Relaxed structures: amorphous SiO2/HfO2 with an oxide layer of 75% Cs and 25% B

Each slab has the added oxide between SiO2 below and HfO2 above. Learned potentials melted, quenched and relaxed it. DFT then relaxed only its middle, for up to 12 steps.

A slab (B2Cs6Hf24O102Si24), relaxed in r2SCAN:
158
Lattice="10.5 0 0 0 10.5 0 0 0 30" pbc="T T F"
O 2.996 5.014 5.069
O 5.246 6.572 5.41
O 5.366 3.873 5.47
Si 4.455 5.193 5.772
O 0.257 4.085 6.034
O 7.318 8.254 6.005
Si 1.819 4.564 6.137
O 7.016 1.911 6.209
O 10.146 8.079 6.359
Si 5.887 7.631 6.495
O 3.101 0.407 6.59
Si 5.922 2.995 6.73
O 2.465 3.141 6.658
O 4.772 8.794 6.747
O 1.563 6.036 6.8
Si 8.675 8.676 6.842
O 8.685 10.321 6.891
Si 8.118 1.306 7.243
Si 0.922 7.451 7.239
O 2.119 8.527 7.176
Si 3.167 1.871 7.338
Si 3.418 9.474 7.323
O 9.255 2.443 7.354
O 4.248 5.209 7.43
O 4.739 2.2 7.486
Si 10.026 3.853 7.487
O 6.521 4.073 7.821
O 9.201 5.213 7.887
O 6.17 6.789 7.868
Si 5.619 5.339 8.34
O 8.483 7.932 8.268
O 0.644 3.569 8.641
O 7.323 1.287 8.657
O 0.328 7.123 8.733
O 2.486 1.594 8.794
Si 9.276 6.598 8.786
O 3.622 9.763 8.926
Si 2.8 0.351 9.798
O 5.069 5.079 9.836
O 5.359 1.869 10.059
Si 6.894 1.406 10.188
Si 1 3.733 10.226
O 2.356 4.709 10.232
O 8.515 6.318 10.169
O 1.358 10.269 10.202
O 9.51 0.441 10.876
Si 3.852 4.732 10.881
O 7.011 10.417 10.88
O 1.009 2.28 10.978
O 10.41 4.609 11.037
O 3.528 0.671 11.239
O 7.58 2.455 11.22
Si 0.561 0.706 11.323
Si 4.596 1.895 11.482
O 3.82 3.29 11.597
Si 8.164 6.951 11.622
O 8.63 8.502 11.61
Cs 1.348 7.647 11.679
Si 8.398 10.096 11.667
O 6.608 6.798 12.011
O 4.147 5.807 12.071
Si 9.9 4.74 12.611
O 5.606 1.77 12.706
O 9.141 6.222 12.67
O 0.854 0.191 12.763
Si 7.189 2.963 12.772
O 6.251 4.309 12.85
Si 5.613 5.807 12.928
O 8.744 3.67 12.963
O 8.275 0.001 13.223
Cs 5.34 9.278 13.47
O 0.59 4.797 13.644
Cs 1.83 2.279 14.218
O 7.366 2.217 14.293
O 5.341 6.402 14.349
Si 8.144 0.831 14.611
Cs 2.586 6.522 15.255
O 9.495 1.102 15.49
O 7.366 10.376 15.693
Cs 8.947 4.565 15.89
Cs 5.178 1.89 16.725
Hf 9.025 10.352 17.028
O 1.322 2.394 17.102
O 1.196 4.884 17.082
O 10.441 9.049 17.184
B 1.55 3.656 17.478
O 7.613 10.113 18.543
O 4.611 4.251 18.644
O 9.769 0.786 18.663
O 2.092 7.142 18.726
O 2.069 3.671 18.845
O 7.313 7.143 18.811
O 4.744 10.31 18.817
O 1.859 0.057 18.877
O 10.026 3.743 18.895
O 10.06 7.013 18.926
O 4.846 7.185 18.923
Hf 0.868 8.723 18.949
Hf 0.964 1.859 19.158
Hf 0.883 5.472 19.168
O 6.96 3.43 19.294
Hf 6.068 5.49 19.265
Hf 6.118 8.855 19.258
B 6.504 2.458 20.172
Hf 8.729 0.103 20.347
Hf 3.605 3.741 20.29
Hf 3.449 10.49 20.297
Hf 8.838 3.671 20.433
Hf 3.462 7.165 20.392
Hf 8.695 7.152 20.378
O 2.636 1.89 20.465
O 2.389 5.414 20.603
O 7.664 5.4 20.602
O 2.34 8.825 20.604
O 10.131 9.037 20.612
O 7.58 1.781 20.704
O 5.244 2.265 20.659
O 7.564 8.912 20.747
O 10.213 1.918 20.861
O 4.951 5.43 20.903
O 10.168 5.375 20.884
O 4.889 8.881 20.91
O 3.804 0.184 22.514
O 9.055 0.184 22.503
O 3.805 3.662 22.513
O 9.056 3.661 22.505
O 3.817 7.172 22.509
O 9.068 7.173 22.5
O 1.085 0.175 22.71
O 6.333 0.174 22.709
O 1.085 3.668 22.71
O 6.334 3.668 22.709
O 1.095 7.171 22.7
O 6.344 7.172 22.697
Hf 5.217 1.922 23
Hf 10.468 1.92 22.993
Hf 5.229 5.42 22.991
Hf 10.481 5.419 22.987
Hf 5.228 8.922 22.993
Hf 10.481 8.921 22.985
Hf 2.558 0.172 24.101
Hf 7.812 0.173 24.092
Hf 2.56 3.667 24.1
Hf 7.812 3.667 24.093
Hf 2.566 7.17 24.094
Hf 7.818 7.171 24.085
O 1.411 1.92 24.523
O 3.854 1.923 24.482
O 6.663 1.922 24.522
O 9.105 1.922 24.473
O 1.422 5.424 24.518
O 3.863 5.42 24.464
O 6.673 5.425 24.513
O 9.113 5.42 24.455
O 1.421 8.918 24.516
O 3.862 8.923 24.465
O 6.674 8.919 24.515
O 9.113 8.924 24.454

A slab (B2Cs6Hf24O102Si24), relaxed in r2SCAN:
158
Lattice="10.5 0 0 0 10.5 0 0 0 30" pbc="T T F"
O 10.183 8.895 5.194
O 0.717 1.18 5.417
O 10.373 3.712 5.543
O 9.416 6.224 5.465
O 7.665 4.291 5.814
O 4.187 0.811 5.912
Si 0.645 10.102 5.889
O 5.076 3.48 5.957
Si 9.2 7.764 5.96
O 7.568 8.087 6.013
O 2.205 9.547 6.045
O 2.51 2.918 6.094
Si 9.216 4.729 6.119
Si 0.905 2.618 6.22
O 4.89 8.663 6.367
Si 3.995 2.358 6.486
O 5.842 6.102 6.524
Si 6.223 4.49 6.562
Si 3.746 9.859 6.585
Si 6.169 7.696 6.822
O 10.27 10.38 7.222
Cs 2.53 6.373 7.355
O 9.73 7.758 7.495
O 9.373 4.705 7.749
O 0.59 2.769 7.84
O 4.166 2.169 8.106
O 6.368 3.982 8.09
Si 9.988 9.17 8.236
O 3.679 10.112 8.205
O 6.127 0.39 8.387
O 6.428 7.874 8.446
Si 10.389 3.931 8.761
Si 4.596 0.791 8.868
O 0.977 9.071 8.856
O 8.571 9.499 8.913
O 4.218 5.209 8.979
Si 6.92 9.426 9.02
Si 5.627 4.748 9.451
O 0.897 4.951 9.469
O 9.772 2.91 9.899
O 6.461 6.012 10.277
O 4.587 1.1 10.457
O 6.513 8.977 10.505
Si 1.003 9.471 10.495
O 0.842 0.638 10.649
O 5.698 3.537 10.574
O 4.406 7.477 10.82
Si 6.006 7.435 10.973
Si 0.096 2.102 11.067
Si 1.065 5.01 11.104
O 10.257 8.59 11.103
O 2.316 8.803 11.136
O 7.123 1.361 11.159
Si 5.665 2.094 11.233
O 2.336 5.963 11.388
O 1.063 3.394 11.593
O 10.287 5.859 11.639
Si 3.065 7.419 11.664
O 9.556 1.598 12.205
Si 10.156 7.386 12.235
Si 8.058 0.977 12.432
O 6.368 7.644 12.544
O 8.03 9.901 12.713
O 5.275 2.179 12.832
O 8.796 7.434 13.041
O 3.34 7.507 13.252
O 0.831 7.659 13.263
Si 7.556 8.44 13.383
O 7.459 1.778 13.726
B 6.124 2.088 13.958
Si 2.05 7.38 14.322
Cs 4.547 9.988 14.462
Cs 2.617 3.353 14.913
O 7.208 8.591 14.896
O 1.958 6.031 15.088
O 5.638 2.159 15.196
O 2.099 8.74 15.189
Cs 9.421 1.211 16.163
Cs 5.174 6.775 16.178
Cs 9.602 6.871 16.188
B 2.082 9.096 16.576
O 4.473 4.1 17.124
O 3.334 9.239 17.106
O 0.851 9.289 17.111
Hf 5.527 2.396 17.269
O 3.632 1.581 17.453
O 7.319 3.31 17.461
O 1.081 2.728 17.591
Si 2.293 1.879 18.344
O 6.185 0.663 18.555
O 9.146 0.225 18.824
O 2.222 5.636 18.838
O 9.115 8.148 18.798
O 9.274 5.167 18.895
O 5.843 5.663 18.939
O 5.702 8.509 18.865
O 1.954 0.43 18.969
Hf 3.973 4.55 19.023
Hf 3.813 9.491 19.147
Hf 0.663 4.209 19.155
Hf 7.378 4.227 19.235
O 2.16 8.383 19.184
Hf 0.398 9.414 19.211
Hf 7.507 9.408 19.23
O 5.386 3.086 19.389
O 2.635 3.071 19.456
O 10.467 2.801 20.199
O 7.65 2.643 20.409
Hf 9.208 6.733 20.43
Hf 9.295 1.35 20.538
Hf 5.869 1.437 20.461
Hf 2.191 6.88 20.528
Hf 5.719 6.967 20.51
O 4.278 0.245 20.686
O 0.349 7.865 20.657
O 3.994 8.004 20.663
O 7.501 7.972 20.689
O 7.434 0.096 20.901
O 0.557 5.383 20.878
O 7.505 5.449 20.936
O 4.008 5.465 20.885
O 0.214 10.477 20.943
O 2.235 1.321 22.591
O 5.734 1.319 22.592
O 9.24 1.323 22.593
O 2.233 6.571 22.59
O 5.737 6.568 22.587
O 9.245 6.573 22.59
O 2.231 4.043 22.788
O 5.733 4.041 22.784
O 9.235 4.044 22.784
O 2.236 9.294 22.791
O 5.734 9.291 22.785
O 9.236 9.294 22.79
Hf 0.483 5.161 23.074
Hf 3.982 5.156 23.07
Hf 7.483 5.156 23.072
Hf 0.485 10.409 23.077
Hf 3.984 10.407 23.076
Hf 7.484 10.406 23.077
Hf 2.23 2.571 24.177
Hf 5.731 2.57 24.176
Hf 9.234 2.573 24.177
Hf 2.235 7.82 24.176
Hf 5.734 7.817 24.174
Hf 9.237 7.822 24.178
O 0.484 1.279 24.549
O 3.982 1.274 24.549
O 7.48 1.274 24.548
O 3.986 6.522 24.543
O 7.485 6.524 24.543
O 0.48 3.721 24.603
O 3.983 3.715 24.598
O 7.482 3.717 24.599
O 0.484 6.527 24.55
O 0.486 8.97 24.607
O 3.986 8.964 24.601
O 7.483 8.966 24.602

A slab (B2Cs6Hf24O102Si24), relaxed in r2SCAN:
158
Lattice="10.5 0 0 0 10.5 0 0 0 30" pbc="T T F"
O 1.71 0.561 5.178
O 2.025 3.406 5.306
O 8.828 3.955 5.617
O 2.77 6.049 5.568
O 9.518 6.581 5.558
O 4.935 7.755 5.681
O 2.35 8.626 5.686
O 10.242 9.147 5.652
Si 1.447 2 5.899
O 10.325 1.927 6.022
Si 1.227 9.735 6.021
O 7.623 1.511 6.127
Si 3.375 7.465 6.137
O 7.717 8.217 6.233
Si 2.111 4.739 6.282
Si 9.323 7.994 6.34
Si 8.882 2.516 6.394
Si 9.522 5.212 6.401
Si 6.15 8.318 6.653
O 5.924 9.937 6.745
O 0.576 4.932 6.78
Si 6.875 0.625 7.293
O 2.175 1.933 7.356
O 3.033 4.495 7.577
O 1.116 10.161 7.611
O 8.635 5.38 7.768
O 3.365 7.484 7.762
O 9.944 7.774 7.846
O 8.842 2.826 7.992
O 5.944 7.46 8.033
O 8.086 10.448 8.138
O 5.98 1.523 8.285
Si 1.67 0.915 8.509
Si 8.258 4.146 8.743
Si 4.543 7.228 8.851
O 6.67 3.954 8.967
Si 3.385 4.426 9.143
Si 5.803 2.657 9.416
Si 10.275 8.03 9.4
O 2.784 0.31 9.507
O 0.766 1.875 9.501
O 4.277 3.121 9.455
O 4.245 5.768 9.507
O 9.923 9.576 9.748
Si 8.494 10.294 9.682
O 1.296 7.836 9.978
O 4.567 8.336 10.006
O 2.059 4.187 10.05
O 8.9 4.3 10.189
O 9.342 7.098 10.358
O 7.386 9.379 10.447
O 8.594 1.197 10.474
Si 1.326 2.874 10.696
O 6.198 2.09 10.889
Si 2.666 0.413 11.135
O 2.358 1.936 11.55
Si 4.387 8.743 11.549
Si 1.58 8.253 11.551
Si 7.561 1.634 11.655
O 0.218 3.416 11.724
Si 9.236 4.044 11.748
O 1.514 9.882 11.672
O 4.065 10.327 11.695
Si 9.41 7.052 11.988
O 3.091 7.867 12.055
Si 7.219 9.217 12.062
O 5.775 8.526 12.345
O 8.191 2.948 12.379
O 0.408 7.551 12.427
O 9.124 5.517 12.459
O 7.344 0.287 12.593
O 8.335 8.143 12.584
Cs 5.722 6.304 14.559
Cs 9.973 9.979 14.854
O 0.152 2.532 15.482
O 6.093 8.938 15.838
Cs 6.533 1.31 16.223
Cs 3.185 8.842 16.524
O 0.554 7.934 16.647
O 8.697 7.923 16.814
Cs 2.005 5.31 17.034
Hf 0.26 1.865 17.243
O 5.771 6.308 17.22
O 9.065 0.786 17.366
Hf 6.84 8.102 17.414
B 9.979 8.193 17.384
O 1.857 0.691 17.46
Cs 8.837 5.077 17.744
O 0.439 3.368 18.537
O 9.951 8.766 18.666
O 6.931 9.636 18.825
O 3.788 7.256 19.044
O 3.744 4.524 19.051
O 7.125 1.696 19.235
O 3.915 1.802 19.211
Hf 5.209 5.907 19.229
O 7.074 6.978 19.215
O 3.863 9.831 19.176
Hf 8.779 0.34 19.355
Hf 2.195 0.539 19.437
O 0.165 1.056 19.505
O 0.529 6.283 19.575
Hf 5.458 0.469 19.75
O 8.932 4.073 20.373
Hf 0.12 2.972 20.526
O 5.754 4.271 20.468
B 1.434 5.779 20.456
O 1.764 9.33 20.519
Hf 3.762 3.274 20.576
Hf 0.017 8.073 20.573
Hf 3.687 8.349 20.667
Hf 7.311 3.066 20.8
O 1.69 4.467 20.769
Hf 7.219 8.192 20.778
O 8.851 9.448 20.799
O 2.06 1.9 21.034
O 5.334 6.939 21.142
O 5.506 9.489 21.065
O 8.894 1.648 21.158
O 2.026 6.83 21.206
O 8.897 6.995 21.244
O 5.426 1.81 21.251
O 0.173 2.903 22.833
O 3.679 2.9 22.839
O 7.179 2.907 22.844
O 0.178 8.149 22.829
O 3.687 8.148 22.834
O 7.194 8.155 22.838
O 0.18 0.376 23.023
O 3.686 0.373 23.026
O 7.184 0.377 23.033
O 0.183 5.621 23.03
O 3.684 5.621 23.035
O 7.183 5.627 23.041
Hf 1.932 1.488 23.312
Hf 5.434 1.491 23.324
Hf 8.932 1.495 23.318
Hf 1.933 6.734 23.316
Hf 5.434 6.739 23.323
Hf 8.936 6.742 23.32
Hf 3.68 4.15 24.426
Hf 0.179 4.151 24.422
Hf 7.181 4.157 24.43
Hf 0.184 9.403 24.413
Hf 3.685 9.402 24.417
Hf 7.189 9.405 24.423
O 1.935 0.048 24.837
O 5.434 0.048 24.847
O 8.937 0.054 24.844
O 1.924 2.854 24.787
O 5.427 2.857 24.8
O 8.932 2.861 24.796
O 1.931 5.297 24.85
O 1.933 8.107 24.782
O 5.439 8.107 24.793
O 8.944 8.111 24.795
O 5.428 5.3 24.855
O 8.933 5.305 24.851

A slab (B2Cs6Hf24O102Si24), relaxed in r2SCAN:
158
Lattice="10.5 0 0 0 10.5 0 0 0 30" pbc="T T F"
O 8.546 9.016 5.133
O 9.991 1.163 5.33
O 8.214 6.169 5.363
O 1.482 3.083 5.759
O 9.409 3.753 5.776
Si 7.879 7.685 5.897
Si 9.007 10.452 5.885
O 6.736 4.058 5.959
O 2.165 5.665 6.042
O 7.59 0.715 6.102
Si 10.462 2.546 6.12
O 6.249 7.796 6.052
Si 8.198 4.75 6.206
O 3.49 7.952 6.346
O 4.088 3.887 6.379
Si 2.477 4.132 6.527
O 5.176 10.099 6.568
Si 4.969 8.501 6.79
Si 2.273 7.023 6.94
Si 5.566 3.624 7.008
O 0.841 7.789 6.99
Si 6.334 0.602 7.12
O 9.816 9.944 7.21
O 5.664 2.043 7.32
O 8.616 7.689 7.335
O 10.492 2.224 7.702
Si 10.016 8.405 7.711
O 8.33 4.993 7.823
O 2.137 4.033 8.112
O 5.89 4.426 8.406
O 4.992 8.235 8.379
O 6.987 0.029 8.485
O 2.608 6.528 8.465
Si 7.31 4.896 9.087
Si 0.148 1.608 9.197
Si 2.418 5.145 9.264
O 10.056 8.22 9.295
O 0.995 0.197 9.403
O 9.068 1.488 9.494
O 7.088 6.342 9.73
Si 7.753 0.635 9.788
Si 4.49 8.75 9.851
O 3.771 4.774 10.075
O 2.814 8.655 10.059
O 4.72 10.299 10.181
O 0.787 2.581 10.316
O 7.729 3.917 10.277
O 1.212 5.124 10.364
O 3.876 2.102 10.518
Si 1.688 9.766 10.594
O 6.768 1.55 10.678
Si 9.452 8.715 10.704
O 8.363 9.916 10.653
O 5.54 8.014 10.887
Si 6.897 7.128 11.114
Si 3.956 3.567 11.15
Si 1.09 3.796 11.34
Si 4.077 0.719 11.393
Si 6.918 3.017 11.365
O 8.464 7.651 11.431
O 0.38 9.109 11.43
O 2.514 0.166 11.638
O 5.474 3.683 11.757
O 2.577 3.687 12.072
O 10.436 3.922 12.434
O 6.584 6.342 12.473
O 7.896 2.859 12.626
O 4.827 0.785 12.768
Si 9.142 3.61 13.433
O 8.578 5.135 13.656
Cs 7.494 10.424 13.751
Si 7.371 6.209 13.896
Cs 0.296 6.865 14.317
O 7.986 7.556 14.572
O 9.468 2.768 14.703
O 6.339 5.782 15.043
Cs 3.744 0.521 15.494
Cs 3.542 5.928 15.972
Cs 6.903 3.218 16.213
O 3.435 3.106 16.61
O 8.888 5.738 16.647
Hf 7.286 6.961 16.587
O 6.611 8.798 17.041
O 0.759 5.593 17.06
Cs 0.51 2.009 17.225
B 9.957 5.269 17.333
O 5.959 5.831 17.537
B 3.542 3.346 17.889
O 9.842 4.478 18.491
O 4.613 2.935 18.709
O 2.607 4.066 18.715
O 7.838 7.262 18.848
O 10.205 10.201 18.766
O 2.463 0.009 18.89
O 7.677 0.516 18.961
O 2.51 7.231 18.975
O 0.012 7.347 19.03
Hf 6.687 9.153 19.016
O 7.246 3.78 19.242
Hf 1.127 5.62 19.184
O 5.238 0.055 19.437
Hf 6.46 5.739 19.433
Hf 1.159 9.028 19.412
Hf 6.319 1.929 19.641
O 5.408 7.715 19.766
O 10.073 2.168 20.227
Hf 9.221 0.341 20.403
Hf 9.022 3.801 20.449
Hf 3.543 0.419 20.489
O 4.847 5.318 20.493
Hf 3.627 3.64 20.562
Hf 3.709 7.115 20.564
Hf 9.161 7.333 20.556
O 10.266 5.468 20.735
O 7.798 9.046 20.835
O 2.402 2.055 20.981
O 4.941 2.084 21.036
O 2.398 5.463 20.962
O 7.759 5.688 21.019
O 2.718 9.007 20.99
O 10.408 9.064 21
O 7.707 2.018 21.078
O 3.637 0.284 22.658
O 8.889 0.286 22.666
O 3.636 3.788 22.659
O 8.886 3.789 22.666
O 3.638 7.287 22.658
O 8.889 7.285 22.665
O 1.109 0.291 22.857
O 6.361 0.293 22.857
O 1.108 3.791 22.855
O 6.36 3.793 22.858
O 1.11 7.29 22.856
O 6.362 7.293 22.859
Hf 2.223 2.042 23.142
Hf 7.475 2.042 23.149
Hf 2.224 5.541 23.142
Hf 2.225 9.041 23.143
Hf 7.476 5.542 23.151
Hf 7.477 9.042 23.15
Hf 4.888 0.29 24.243
Hf 10.141 0.291 24.25
Hf 4.889 3.791 24.243
Hf 10.141 3.79 24.248
Hf 4.889 7.291 24.244
Hf 10.141 7.29 24.248
O 3.594 2.039 24.613
O 8.845 2.042 24.622
O 3.596 5.542 24.614
O 8.846 5.543 24.625
O 3.595 9.039 24.616
O 8.847 9.038 24.623
O 0.787 2.042 24.67
O 6.035 2.041 24.671
O 0.788 5.54 24.669
O 6.035 5.541 24.671
O 0.787 9.042 24.669
O 6.035 9.043 24.67

A slab (B2Cs6Hf24O102Si24), relaxed in r2SCAN:
158
Lattice="10.5 0 0 0 10.5 0 0 0 30" pbc="T T F"
O 1.194 2.421 5.187
O 9.444 0.815 5.547
O 3.773 2.955 5.612
O 1.853 4.984 5.57
O 1.628 7.661 5.665
O 5.391 8.342 5.821
O 7.312 9.922 5.846
Si 2.246 3.444 5.905
O 3.962 6.274 5.891
O 5.031 0.62 5.961
Si 0.433 1.247 6.009
O 1.341 10.381 5.966
O 9.752 8.802 6.135
Si 2.404 6.354 6.26
O 6.418 5.698 6.392
Si 0.856 8.887 6.403
Si 5.823 9.786 6.435
Si 8.786 10.09 6.398
Si 4.861 2.137 6.519
O 6.269 3.005 6.531
Si 5.295 6.881 6.535
Si 6.443 4.4 7.384
O 0.125 1.775 7.512
O 2.088 3.343 7.504
O 2.34 6.485 7.889
O 1.108 8.76 8.001
O 8.699 10.322 8.014
O 4.353 1.982 8.07
O 5.27 7.155 8.136
O 5.719 9.681 8.063
O 5.158 4.375 8.38
O 7.704 4.504 8.415
Si 0.986 2.712 8.492
Si 1.553 7.498 8.902
Si 5.941 8.342 8.992
O 0.121 3.906 9.139
O 7.557 8.21 9.114
Si 4.466 3.147 9.207
Si 8.553 9.482 9.404
O 0.483 6.537 9.601
O 1.524 2.037 9.879
Si 7.891 4.407 10.007
O 3.267 3.794 10.056
O 2.463 8.142 10.078
Si 0.131 5.1 10.207
O 9.789 8.842 10.241
O 7.897 0.049 10.441
O 5.329 2.39 10.381
O 7.915 2.857 10.548
O 5.405 8.466 10.498
O 9.076 5.265 10.642
O 6.516 4.736 10.899
Si 2.117 3.108 11.037
Si 6.446 3.106 11.265
O 1.122 4.459 11.303
Si 2.426 8.605 11.62
Si 10.043 8.509 11.857
Si 5.174 9.159 11.927
O 3.634 9.681 11.93
Si 7.852 0.035 12.052
O 1.026 9.228 12.092
O 6.26 10.257 12.365
O 2.438 2.56 12.458
O 10.048 7.082 12.5
O 2.845 7.279 12.517
O 8.868 9.41 12.625
O 6.334 2.856 12.85
O 8.187 1.385 12.853
O 5.278 8.044 13.126
Cs 7.58 5.809 13.527
B 7.182 2.026 13.638
Si 3.945 7.318 13.704
Cs 1.279 5.039 14.036
O 4.406 5.852 14.202
Cs 3.958 1.413 14.489
O 7.077 1.872 14.913
O 3.222 8.133 14.93
Cs 10.12 1.865 15.341
Si 4.585 5.388 15.793
O 3.57 4.172 16.024
Cs 9.868 8.198 15.973
O 6.076 5.057 16.211
B 3.137 7.638 16.237
O 4.06 6.709 16.608
O 8.412 4.099 16.961
O 0.929 4.24 17.046
O 2.14 8.018 17.049
O 2.157 1.786 17.317
Cs 6.921 0.795 17.528
Hf 2.7 3.676 17.784
Hf 6.691 4.424 18.104
Hf 9.87 4.258 18.211
O 4.896 3.187 18.412
O 8.484 8.798 18.455
O 0.062 6.267 18.643
O 10.209 2.24 18.665
O 5.612 9.112 18.712
O 5.618 6.092 18.775
O 0.707 9.539 18.841
Hf 1.46 1.008 19.028
O 2.745 5.604 19.022
O 8.065 5.804 18.985
Hf 1.609 7.53 18.965
Hf 6.952 7.697 19.203
O 7.686 3.174 19.381
O 3.264 0.419 19.649
O 2.472 2.845 19.726
O 3.161 7.924 20.142
O 8.24 0.469 20.237
Hf 4.366 2.419 20.247
Hf 4.282 6.064 20.246
Hf 9.489 9.464 20.155
Hf 4.514 9.524 20.281
Hf 9.089 2.22 20.398
Hf 9.461 6.233 20.402
O 10.037 4.265 20.484
O 0.274 0.789 20.801
O 5.482 0.795 20.828
O 5.131 4.254 20.837
O 0.368 7.713 20.762
O 5.592 7.677 20.848
O 8.235 7.837 20.767
O 4.289 2.495 22.455
O 9.539 2.497 22.454
O 4.288 5.998 22.454
O 9.538 5.998 22.453
O 4.288 9.496 22.453
O 9.538 9.499 22.452
O 1.567 2.49 22.65
O 1.566 5.988 22.649
O 1.566 9.49 22.649
O 6.816 9.49 22.649
O 6.816 2.491 22.651
O 6.817 5.989 22.652
Hf 0.453 0.74 22.939
Hf 5.703 0.739 22.937
Hf 0.454 4.239 22.938
Hf 5.704 4.241 22.939
Hf 0.454 7.74 22.936
Hf 5.704 7.74 22.938
Hf 3.039 2.489 24.04
Hf 8.29 2.49 24.04
Hf 3.039 5.989 24.039
Hf 8.29 5.99 24.038
Hf 3.04 9.488 24.038
Hf 8.29 9.489 24.038
O 4.335 0.741 24.41
O 9.585 0.744 24.412
O 4.334 4.244 24.411
O 9.585 4.245 24.408
O 4.335 7.744 24.411
O 9.585 7.745 24.409
O 1.894 0.739 24.464
O 7.144 0.74 24.462
O 1.893 4.238 24.464
O 7.144 4.239 24.466
O 1.894 7.738 24.462
O 7.145 7.739 24.463

A slab (B2Cs6Hf24O102Si24), relaxed in r2SCAN:
158
Lattice="10.5 0 0 0 10.5 0 0 0 30" pbc="T T F"
O 4.05 3.231 5.282
O 6.595 4.036 5.354
O 1.349 4.02 5.534
O 7.47 6.649 5.545
O 6.12 1.372 5.691
O 5.039 7.69 5.699
O 3.249 5.728 5.764
Si 5.555 2.891 5.866
O 6.96 9.418 5.901
Si 2.902 4.169 6.014
O 9.084 4.483 5.953
Si 7.578 5.099 6.118
Si 6.583 7.89 6.181
O 8.576 0.774 6.373
Si 0.034 3.964 6.518
Si 3.808 7.034 6.528
Si 7.029 0.372 6.627
O 2.605 8.134 6.638
O 0.008 2.388 6.906
O 0.534 10.145 6.87
Si 9.966 0.881 7.183
O 5.448 2.96 7.473
Si 1.488 8.949 7.524
O 2.979 3.756 7.605
O 0.316 5.029 7.71
O 6.995 5.216 7.654
O 6.71 7.757 7.805
O 4.504 6.445 7.902
O 0.514 7.755 8.08
O 6.599 0.377 8.252
Si 4.164 3.02 8.429
Si 6.077 6.374 8.372
O 2.411 9.719 8.61
O 9.461 0.794 8.712
Si 0.559 6.25 8.721
O 3.743 1.508 8.838
Si 3.493 0.031 9.544
O 1.903 6.095 9.58
O 9.768 6.232 9.712
O 7.919 9.206 9.69
Si 6.527 10.134 9.67
O 4.536 3.872 9.754
O 4.96 9.782 9.786
Cs 7.932 3.511 9.937
O 6.391 6.259 9.895
Si 8.777 0.079 10.05
O 7.342 0.799 10.556
O 2.853 10.465 11.026
Si 2.092 6.293 11.2
O 9.83 0.081 11.251
Si 9.672 6.526 11.315
Si 4.436 4.215 11.377
Si 6.633 6.301 11.526
O 2.532 7.817 11.491
O 3.187 5.223 11.63
O 9.723 8.066 11.732
O 8.275 5.846 11.764
O 5.818 4.905 11.856
O 0.617 5.921 11.881
O 4.214 2.83 12.14
O 6.284 7.634 12.198
Si 2.628 9.306 12.18
Si 10.062 9.471 12.467
O 1.144 9.601 12.776
O 3.68 9.328 13.366
Cs 0.544 2.352 13.451
O 6.232 2.646 13.766
Si 4.6 2.737 13.78
O 9.232 9.616 13.795
O 3.939 1.289 14.2
O 8.373 1.263 14.327
O 3.972 3.953 14.546
Si 4.1 10.231 14.723
Cs 7.251 7.533 14.78
Si 7.297 2.308 14.937
B 9.029 0.133 14.968
O 5.579 9.907 15.209
Cs 0.905 7.623 15.328
O 8.135 3.648 15.429
O 10.292 0.466 15.59
O 2.893 9.96 15.793
O 8.277 9.966 16.034
O 6.537 1.833 16.289
Cs 2.463 2.616 16.499
Cs 4.442 6.027 17.006
Hf 6.507 10.491 17.186
Hf 8.429 3.535 17.399
Hf 9.883 10.484 17.523
O 10.224 4.327 17.595
O 4.778 9.73 17.648
O 0.734 8.946 17.831
O 0.94 6.348 17.935
Hf 2.831 9.864 17.854
O 8.686 1.718 17.988
O 1.154 0.843 18.13
B 0.838 5.014 18.066
O 6.982 4.4 18.42
O 1.941 4.344 18.567
O 8.168 9.732 18.572
O 3.043 8.1 18.891
O 6.176 1 18.978
O 3.284 0.838 19.243
O 6 7.832 19.254
Hf 0.956 7.698 19.527
O 9.547 7.437 19.675
Hf 8.006 0.923 20.074
O 9.922 1.031 20.078
O 4.501 5.69 20.094
Hf 1.344 0.945 20.161
Hf 6.166 4.444 20.229
Hf 7.765 7.972 20.181
O 4.486 3.159 20.263
Hf 4.842 1.08 20.45
Hf 2.855 4.443 20.354
Hf 4.375 7.865 20.364
O 1.844 6.229 20.748
O 1.46 9.503 20.686
O 6.996 2.602 20.82
O 1.793 2.763 20.872
O 7.1 6.12 20.865
O 4.598 9.695 20.939
O 7.277 9.771 20.923
O 3.149 0.935 22.463
O 8.398 0.936 22.456
O 3.146 4.432 22.464
O 8.396 4.433 22.458
O 3.144 7.93 22.457
O 8.393 7.931 22.452
O 0.613 7.933 22.646
O 5.864 7.932 22.646
O 0.619 0.935 22.657
O 5.866 0.931 22.654
O 0.616 4.433 22.658
O 5.865 4.43 22.656
Hf 1.733 2.684 22.948
Hf 6.982 2.681 22.941
Hf 1.73 6.184 22.941
Hf 6.98 6.182 22.935
Hf 1.73 9.682 22.939
Hf 6.98 9.681 22.933
Hf 4.394 0.929 24.048
Hf 9.643 0.931 24.044
Hf 4.394 4.431 24.049
Hf 9.641 4.432 24.047
Hf 4.393 7.929 24.041
Hf 9.641 7.932 24.038
O 3.096 2.685 24.427
O 8.344 2.684 24.418
O 3.094 6.185 24.419
O 8.343 6.187 24.414
O 3.096 9.68 24.413
O 8.345 9.683 24.409
O 0.287 2.683 24.471
O 5.538 2.679 24.467
O 0.285 6.185 24.465
O 5.538 6.183 24.463
O 0.288 9.679 24.463
O 5.539 9.678 24.463
